Relaxed structures from a DFT study of SiH2(NMe2)2 adsorbed on Si0.5Ge0.5(100)-(2×1), with one H on each dimer atom

They can include metastable forms and reference structures, such as a clean host or a free molecule. Learned potentials proposed many of the starting structures, and made any amorphous part.

A slab (C4Ge28H38N2Si29), relaxed in r2SCAN+rVV10 with the first 32 atoms held:
101
Lattice="11.0667 0 0 0 11.0667 0 0 0 32" pbc="T T F"
H 3.598 0.842 5.015
H 9.121 0.841 5.006
H 4.704 1.916 5.021
H 10.257 1.954 5.036
H 0.807 3.582 5.037
H 6.372 3.599 5.017
H 1.93 4.685 5.029
H 7.483 4.721 5.046
H 9.133 6.326 5.044
H 3.584 6.371 5
H 4.724 7.489 5.036
H 10.237 7.505 5.044
H 0.831 9.102 5.049
H 6.342 9.119 5.042
H 1.928 10.234 5.017
H 7.467 10.225 5.018
Ge 2.767 0 5.959
Ge 8.3 0 5.959
Si 0 2.767 5.959
Ge 5.533 2.767 5.959
Ge 2.767 5.533 5.959
Si 8.3 5.533 5.959
Si 0 8.3 5.959
Si 5.533 8.3 5.959
Si 1.383 1.383 7.343
Ge 6.917 1.383 7.343
Si 4.15 4.15 7.343
Ge 9.683 4.15 7.343
Si 1.383 6.917 7.343
Si 6.917 6.917 7.343
Ge 4.15 9.683 7.343
Ge 9.683 9.683 7.343
Si 2.723 2.808 8.676
Si 0.05 5.512 8.704
Ge 5.533 5.533 8.72
Ge 2.752 8.277 8.741
Si 8.259 8.302 8.689
Si 5.549 11.047 8.713
Ge 11.065 0.046 8.76
Ge 8.334 2.741 8.786
Ge 4.117 1.384 9.984
Ge 9.667 6.899 9.988
Si 1.365 4.127 10.14
Si 6.935 4.163 10.058
Si 1.395 9.701 10.055
Si 9.721 1.404 10.229
Ge 4.154 6.912 10.22
Ge 6.907 9.667 10.166
Ge 5.535 2.776 11.36
Si 8.281 5.542 11.358
Ge 11.057 8.322 11.364
Si 2.767 11.056 11.353
Si 0.038 2.767 11.593
Ge 2.722 5.488 11.626
Si 5.532 8.3 11.626
Ge 8.346 11.064 11.626
Si 1.464 1.283 12.831
Si 6.979 6.839 12.83
Si 4.082 9.766 12.823
Ge 6.836 1.439 12.92
Ge 4.222 4.066 12.948
Ge 9.63 4.245 12.867
Ge 1.282 6.985 12.942
Si 9.781 9.614 12.901
Si 5.015 0.435 14.091
Ge 3.287 2.149 14.14
Si 6.054 5.082 14.103
Si 10.496 6.082 14.137
Ge 8.773 7.803 14.102
Ge 2.273 8.875 14.124
Si 0.511 10.584 14.071
Ge 7.764 3.327 14.161
H 2.333 5.041 15.309
H 0.594 3.347 15.43
H 5.367 0.021 15.483
H 5.704 5.509 15.488
H 8.347 8.174 15.532
H 0.161 10.983 15.467
H 2.897 2.455 15.591
H 8.152 2.979 15.609
H 10.788 5.731 15.555
H 2.687 8.55 15.568
C 0.381 3.167 16.486
H 0.479 2.09 16.671
H 10.399 3.443 16.666
Si 2.28 5.21 16.795
H 1.786 6.589 17.074
N 1.291 3.914 17.324
H 5.436 3.893 17.279
H 3.897 3.061 17.584
N 3.766 5.149 17.644
H 5.425 6.463 17.557
C 4.504 3.923 17.863
H 3.868 7.222 17.923
C 4.474 6.331 18.089
C 1.079 3.676 18.738
H 4.776 3.82 18.922
H 1.208 2.613 18.976
H 0.068 3.967 19.054
H 4.703 6.266 19.161
H 1.8 4.244 19.328

A slab (C4Ge28H38N2Si29), relaxed in r2SCAN+rVV10 with the first 32 atoms held:
101
Lattice="11.0667 0 0 0 11.0667 0 0 0 32" pbc="T T F"
H 3.598 0.842 5.015
H 9.121 0.841 5.006
H 4.704 1.916 5.021
H 10.257 1.954 5.036
H 0.807 3.582 5.037
H 6.372 3.599 5.017
H 1.93 4.685 5.029
H 7.483 4.721 5.046
H 9.133 6.326 5.044
H 3.584 6.371 5
H 4.724 7.489 5.036
H 10.237 7.505 5.044
H 0.831 9.102 5.049
H 6.342 9.119 5.042
H 1.928 10.234 5.017
H 7.467 10.225 5.018
Ge 2.767 0 5.959
Ge 8.3 0 5.959
Si 0 2.767 5.959
Ge 5.533 2.767 5.959
Ge 2.767 5.533 5.959
Si 8.3 5.533 5.959
Si 0 8.3 5.959
Si 5.533 8.3 5.959
Si 1.383 1.383 7.343
Ge 6.917 1.383 7.343
Si 4.15 4.15 7.343
Ge 9.683 4.15 7.343
Si 1.383 6.917 7.343
Si 6.917 6.917 7.343
Ge 4.15 9.683 7.343
Ge 9.683 9.683 7.343
Si 2.723 2.808 8.676
Si 0.05 5.513 8.704
Ge 5.532 5.533 8.72
Ge 2.753 8.277 8.741
Si 8.259 8.302 8.689
Si 5.549 11.047 8.714
Ge 11.065 0.046 8.76
Ge 8.334 2.741 8.786
Ge 4.116 1.383 9.984
Ge 9.666 6.899 9.989
Si 1.366 4.129 10.14
Si 6.936 4.165 10.057
Si 1.396 9.701 10.055
Si 9.723 1.406 10.229
Ge 4.156 6.914 10.22
Ge 6.905 9.665 10.167
Ge 5.537 2.776 11.357
Si 8.281 5.541 11.359
Ge 11.055 8.325 11.363
Si 2.766 11.057 11.355
Si 0.04 2.771 11.592
Ge 2.725 5.49 11.627
Si 5.531 8.299 11.632
Ge 8.346 11.063 11.621
Si 1.466 1.291 12.829
Si 6.981 6.838 12.835
Si 4.08 9.767 12.828
Ge 6.838 1.437 12.914
Ge 4.23 4.068 12.95
Ge 9.632 4.243 12.867
Ge 1.278 6.989 12.941
Si 9.78 9.619 12.9
Si 5.019 0.436 14.09
Ge 3.291 2.149 14.138
Si 6.069 5.074 14.111
Si 10.493 6.079 14.137
Ge 8.777 7.807 14.103
Ge 2.261 8.885 14.127
Si 0.504 10.6 14.069
Ge 7.775 3.315 14.159
H 0.39 3.134 15.346
H 2.12 4.819 15.33
H 5.373 0.024 15.481
H 5.734 5.49 15.505
H 8.353 8.178 15.534
H 0.147 11.017 15.457
H 2.909 2.458 15.59
H 8.163 2.956 15.601
H 10.787 5.731 15.556
H 2.667 8.557 15.575
C 2.348 5.082 16.365
H 3.43 4.963 16.513
H 2.107 6.146 16.499
Si 0.292 3.233 16.838
H 9.996 3.745 17.164
N 1.607 4.24 17.276
H 1.676 0.131 17.365
H 10.163 0.097 17.595
H 2.474 1.679 17.705
N 0.384 1.775 17.732
C 1.618 1.054 17.961
H 9.376 1.637 17.98
C 10.274 1.041 18.148
C 1.886 4.529 18.669
H 2.953 4.391 18.889
H 1.624 5.563 18.93
H 1.705 0.769 19.018
H 10.328 0.793 19.216
H 1.319 3.857 19.314

A slab (C4Ge28H38N2Si29), relaxed in r2SCAN+rVV10 with the first 32 atoms held:
101
Lattice="11.0667 0 0 0 11.0667 0 0 0 32" pbc="T T F"
H 3.598 0.842 5.015
H 9.121 0.841 5.006
H 4.704 1.916 5.021
H 10.257 1.954 5.036
H 0.807 3.582 5.037
H 6.372 3.599 5.017
H 1.93 4.685 5.029
H 7.483 4.721 5.046
H 9.133 6.326 5.044
H 3.584 6.371 5
H 4.724 7.489 5.036
H 10.237 7.505 5.044
H 0.831 9.102 5.049
H 6.342 9.119 5.042
H 1.928 10.234 5.017
H 7.467 10.225 5.018
Ge 2.767 0 5.959
Ge 8.3 0 5.959
Si 0 2.767 5.959
Ge 5.533 2.767 5.959
Ge 2.767 5.533 5.959
Si 8.3 5.533 5.959
Si 0 8.3 5.959
Si 5.533 8.3 5.959
Si 1.383 1.383 7.343
Ge 6.917 1.383 7.343
Si 4.15 4.15 7.343
Ge 9.683 4.15 7.343
Si 1.383 6.917 7.343
Si 6.917 6.917 7.343
Ge 4.15 9.683 7.343
Ge 9.683 9.683 7.343
Si 2.725 2.808 8.674
Si 0.051 5.513 8.703
Ge 5.533 5.534 8.722
Ge 2.755 8.277 8.743
Si 8.257 8.302 8.688
Si 5.548 11.046 8.714
Ge 11.065 0.045 8.759
Ge 8.332 2.742 8.787
Ge 4.117 1.384 9.983
Ge 9.663 6.898 9.985
Si 1.373 4.133 10.135
Si 6.934 4.165 10.062
Si 1.397 9.702 10.054
Si 9.716 1.399 10.226
Ge 4.164 6.918 10.225
Ge 6.898 9.658 10.169
Ge 5.534 2.775 11.363
Si 8.277 5.547 11.361
Ge 11.052 8.323 11.356
Si 2.77 11.057 11.355
Si 0.042 2.77 11.571
Ge 2.734 5.494 11.626
Ge 8.335 11.053 11.619
Si 5.533 8.299 11.654
Si 1.46 1.296 12.812
Ge 9.641 4.239 12.842
Si 4.073 9.772 12.843
Ge 6.83 1.426 12.917
Si 6.989 6.834 12.862
Ge 1.283 6.994 12.931
Si 9.773 9.61 12.895
Ge 4.235 4.074 12.96
Si 5 0.45 14.105
Ge 3.262 2.17 14.147
Ge 7.8 3.296 14.14
Si 6.099 5.045 14.117
Si 10.52 6.054 14.132
Ge 8.801 7.792 14.121
Ge 2.234 8.907 14.117
Si 0.486 10.613 14.051
H 5.124 7.969 15.334
H 3.409 6.249 15.351
H 0.14 11.023 15.446
H 5.367 0.028 15.487
H 5.801 5.399 15.533
H 10.85 5.651 15.531
H 2.83 2.501 15.586
H 8.207 2.953 15.584
H 8.395 8.179 15.55
H 2.589 8.599 15.576
C 3.189 6.004 16.392
H 3.441 4.945 16.546
H 2.106 6.115 16.542
Si 5.229 7.881 16.826
H 6.598 7.383 17.148
N 3.922 6.873 17.283
H 3.83 10.982 17.353
H 6.406 11.032 17.587
N 5.131 9.344 17.712
H 3.04 9.428 17.683
C 3.892 10.057 17.944
H 7.204 9.496 17.963
C 6.301 10.084 18.133
C 3.642 6.615 18.682
H 2.574 6.75 18.896
H 3.912 5.589 18.969
H 3.802 10.334 19.002
H 6.244 10.325 19.202
H 4.202 7.306 19.313

A slab (C4Ge28H38N2Si29), relaxed in r2SCAN+rVV10 with the first 32 atoms held:
101
Lattice="11.0667 0 0 0 11.0667 0 0 0 32" pbc="T T F"
H 3.598 0.842 5.015
H 9.121 0.841 5.006
H 4.704 1.916 5.021
H 10.257 1.954 5.036
H 0.807 3.582 5.037
H 6.372 3.599 5.017
H 1.93 4.685 5.029
H 7.483 4.721 5.046
H 9.133 6.326 5.044
H 3.584 6.371 5
H 4.724 7.489 5.036
H 10.237 7.505 5.044
H 0.831 9.102 5.049
H 6.342 9.119 5.042
H 1.928 10.234 5.017
H 7.467 10.225 5.018
Ge 2.767 0 5.959
Ge 8.3 0 5.959
Si 0 2.767 5.959
Ge 5.533 2.767 5.959
Ge 2.767 5.533 5.959
Si 8.3 5.533 5.959
Si 0 8.3 5.959
Si 5.533 8.3 5.959
Si 1.383 1.383 7.343
Ge 6.917 1.383 7.343
Si 4.15 4.15 7.343
Ge 9.683 4.15 7.343
Si 1.383 6.917 7.343
Si 6.917 6.917 7.343
Ge 4.15 9.683 7.343
Ge 9.683 9.683 7.343
Si 2.723 2.807 8.676
Si 0.051 5.511 8.704
Ge 5.533 5.532 8.72
Ge 2.753 8.277 8.741
Si 8.259 8.302 8.688
Si 5.549 11.048 8.715
Ge 11.065 0.046 8.759
Ge 8.334 2.741 8.787
Ge 4.117 1.385 9.986
Ge 9.665 6.898 9.986
Si 1.366 4.125 10.14
Si 6.933 4.162 10.059
Si 1.395 9.701 10.054
Si 9.721 1.403 10.229
Ge 4.155 6.91 10.22
Ge 6.907 9.666 10.166
Ge 5.532 2.778 11.365
Si 8.279 5.541 11.355
Ge 11.055 8.322 11.36
Si 2.767 11.056 11.355
Si 0.039 2.765 11.594
Ge 2.724 5.484 11.626
Si 5.532 8.299 11.626
Ge 8.346 11.063 11.626
Si 1.464 1.282 12.836
Si 6.98 6.838 12.831
Si 4.082 9.763 12.822
Ge 6.835 1.436 12.92
Ge 9.628 4.242 12.862
Ge 1.277 6.981 12.932
Si 9.781 9.613 12.9
Ge 4.223 4.069 12.962
Si 5.016 0.43 14.092
Ge 3.289 2.146 14.147
Si 6.062 5.083 14.113
Si 10.495 6.078 14.132
Ge 8.776 7.802 14.101
Ge 2.271 8.865 14.115
Si 0.513 10.578 14.072
Ge 7.766 3.324 14.159
H 2.262 5.082 15.31
H 0.538 3.379 15.409
H 5.369 0.014 15.482
H 5.735 5.511 15.504
H 10.791 5.719 15.546
H 8.351 8.172 15.532
H 0.163 10.972 15.47
H 2.909 2.439 15.605
H 8.157 2.974 15.605
H 2.687 8.524 15.554
C 0.35 3.154 16.461
H 0.574 2.09 16.62
H 10.346 3.302 16.651
Si 2.443 4.997 16.794
H 3.822 4.489 17.05
N 1.145 4.007 17.314
H 1.14 8.143 17.363
H 0.311 6.599 17.647
H 3.721 8.118 17.585
N 2.399 6.465 17.674
H 4.475 6.553 17.93
C 1.178 7.199 17.927
C 3.589 7.162 18.111
C 0.913 3.768 18.724
H 1.169 2.739 19.011
H 10.924 3.93 18.977
H 1.091 7.448 18.993
H 3.538 7.384 19.186
H 1.513 4.452 19.327
